Relaxed crystal structures

Bi6O8S (R-3), relaxed in r2SCANh:
{"group": "R-3", "cell": {"a": 6.894, "c": 20.523}, "sites": [["Bi", "18f", -0.0022, 0.3194, 0.4288], ["O", "6c", 0, 0, 0.4091], ["O", "18f", 0.0575, 0.6423, 0.8009], ["S", "3a", 0, 0, 0]]}

ZnAl2O4 (Fd-3m), relaxed in r2SCANh:
{"group": "Fd-3m", "origin": 2, "cell": {"a": 8.059}, "sites": [["Zn", "8a", 0.125, 0.125, 0.125], ["Al", "16d", 0.5, 0.5, 0.5], ["O", "32e", 0.2642, 0.2642, 0.2642]]}
